Rb8K4As3P (Imm2)

Rb8K4As3P was modelled from Rb2KAs (P63/mmc; itself a constructed crystal) by replacing 25% of the As by P in an ordered pattern.

How was it computed?
The geometry is from HSE06 (VASP, 450 eV cutoff) under symmetry constraints. Values from r2SCAN (VASP), the machine-learned potential MACE-MPA-0 and PBEsol (VASP) follow a separate relaxation.

Computing times, on virtual CPUs of a shared Intel Xeon server
Method | k-points | One run
HSE06 (VASP) | 2×2×2 | 16 min on 16 CPUs
PBEsol (VASP) | 6×6×6 | 3.2 min on 16 CPUs
r2SCAN (VASP) | 6×6×6 | 5.6 min on 16 CPUs
MACE-MPA-0 | n/a | under 1 s on 1 CPU
One run is the wall time to compute the 16-atom cell from scratch, at fixed geometry with those k-points, plus any analysis of its bands, orbitals and charges, which differs between methods. Semilocal runs correct the energies, forces and stresses of HSE06 (VASP) for a coarse k-mesh, and a single run's time leaves them out.

The formation energy's elemental references include orthorhombic P. The HSE06 k-mesh is coarse, which can put its gap about 0.1 eV off. The density of states is a broadened average over interpolated bands, and can be 20% or more from the value at the Fermi level itself.

Where are the atoms?
The crystal is orthorhombic, Imm2 (No. 44), with a = 5.872 Å, b = 21.670 Å, c = 10.185 Å. Its sites are K 2b (1/2, 0, 0.4959), 2a (0, 0, 0.0046), 4d (0, 0.2505, 0.9997); P 2b (1/2, 0, 0.1668); As 2a (0, 0, 0.6673), 4d (0, 0.2495, 0.3329); Rb 4d (0, 0.3360, 0.6661), 4d (0, 0.1669, 0.6672), 4d (0, 0.0835, 0.3329), 4d (0, 0.4167, 0.3339).

What does the calculation predict?
Property | HSE06 | r2SCAN | MACE-MPA-0 | PBEsol
Band gap (eV) | 0.51 | 0.33 | n/a | 0.00
Formation energy (eV/atom) | −0.297 | −0.407 | −0.265 | −0.271
Volume per atom (Å³) | 40.50 | 40.14 | 40.86 | 39.08
Bulk modulus (GPa) | n/a | n/a | 14 | n/a
Density of states within 0.4 eV of E_F (states/eV per atom) | n/a | n/a | n/a | 0.77

In HSE06 the gap is indirect; the valence edge is mainly As p and P p; the conduction edge is mainly Rb s and As s.

What is known of its stability?
At 0 K, MACE-MPA-0 finds no imaginary vibration in a supercell of 32 atoms.